Relaxed crystal structures

ScZr4Te8 (R-3m), relaxed in r2SCAN:
{"group": "R-3m", "cell": {"a": 8.028, "c": 20.884}, "sites": [["Sc", "3a", 0, 0, 0], ["Zr", "3b", 0, 0, 0.5], ["Zr", "9d", 0.5, 0, 0.5], ["Te", "6c", 0, 0, 0.2504], ["Te", "18h", 0.1638, 0.8362, 0.586]]}

ScZr4Te8 (C2/m), relaxed in r2SCAN:
{"group": "C2/m", "cell": {"a": 13.928, "b": 8.074, "c": 9.853, "beta": 135.38}, "sites": [["Sc", "2a", 0, 0, 0], ["Zr", "4i", 0.2428, 0, 0.4964], ["Zr", "4h", 0, 0.2357, 0.5], ["Te", "4i", 0.2942, 0, 0.2517], ["Te", "4i", 0.7847, 0, 0.2382], ["Te", "8j", 0.5355, 0.2447, 0.2413]]}
